Relaxed crystal structures

FeNbO4 (C2/m), relaxed in PBE:
{"group": "C2/m", "cell": {"a": 12.624, "b": 3.841, "c": 6.751, "beta": 107.6}, "sites": [["Fe", "4i", 0.1973, 0, 0.3069], ["Nb", "4i", 0.103, 0, 0.7279], ["O", "4i", 0.054, 0, 0.3654], ["O", "4i", 0.1361, 0, 0.0089], ["O", "4i", 0.2581, 0, 0.65], ["O", "4i", 0.3651, 0, 0.2977]]}

KFeO2 (Pna21), relaxed in PBE:
{"group": "Pna2_1", "cell": {"a": 5.864, "b": 7.783, "c": 5.766}, "sites": [["Fe", "4a", 0.0549, 0.1269, 0], ["K", "4a", 0.4275, 0.1226, 0.4841], ["O", "4a", 0.3595, 0.187, 0.9518], ["O", "4a", 0.0139, 0.0556, 0.3048]]}

CsFeO2 (Fd-3m), relaxed in PBE:
{"group": "Fd-3m", "origin": 2, "cell": {"a": 8.532}, "sites": [["Fe", "8a", 0.125, 0.125, 0.125], ["Cs", "8b", 0.375, 0.375, 0.375], ["O", "16c", 0, 0, 0]]}

CsFeO2 (Pnma), relaxed in PBE:
{"group": "Pnma", "cell": {"a": 6.111, "b": 6.082, "c": 8.157}, "sites": [["Cs", "4c", 0.0825, 0.25, 0.379], ["Fe", "4c", 0.041, 0.25, 0.8724], ["O", "4a", 0, 0, 0], ["O", "4c", 0.3259, 0.25, 0.7907]]}

RbFeO2 (Pnma), relaxed in PBE:
{"group": "Pnma", "cell": {"a": 5.982, "b": 6.007, "c": 7.87}, "sites": [["Rb", "4c", 0.1021, 0.25, 0.3743], ["Fe", "4c", 0.0602, 0.25, 0.8705], ["O", "4a", 0, 0, 0], ["O", "4c", 0.3629, 0.25, 0.8134]]}

CsFeO2 (Ima2), relaxed in PBE:
{"group": "Ima2", "cell": {"a": 5.999, "b": 8.443, "c": 5.921}, "sites": [["Fe", "4b", 0.25, 0.1262, 0], ["Cs", "4b", 0.25, 0.6257, 0.0049], ["O", "4a", 0, 0, 0.9541], ["O", "4b", 0.25, 0.2071, 0.2931]]}

MnNb2O6 (R3), relaxed in PBE:
{"group": "R3", "cell": {"a": 5.333, "c": 14.088}, "sites": [["Mn", "3a", 0, 0, 0.285], ["Nb", "3a", 0, 0, 0.0039], ["Nb", "3a", 0, 0, 0.5055], ["O", "9b", 0.0958, 0.3447, 0.0677], ["O", "9b", 0.6702, 0.9609, 0.5717]]}

Sr2Fe2O5 (Ima2), relaxed in PBE:
{"group": "Ima2", "cell": {"a": 15.566, "b": 5.72, "c": 5.562}, "sites": [["Sr", "8c", 0.1097, 0.0157, 0.498], ["Fe", "4a", 0, 0, 0.003], ["Fe", "4b", 0.25, 0.9342, 0.964], ["O", "8c", 0.991, 0.2528, 0.2499], ["O", "8c", 0.1407, 0.0527, 0.0161], ["O", "4b", 0.25, 0.8524, 0.6354]]}
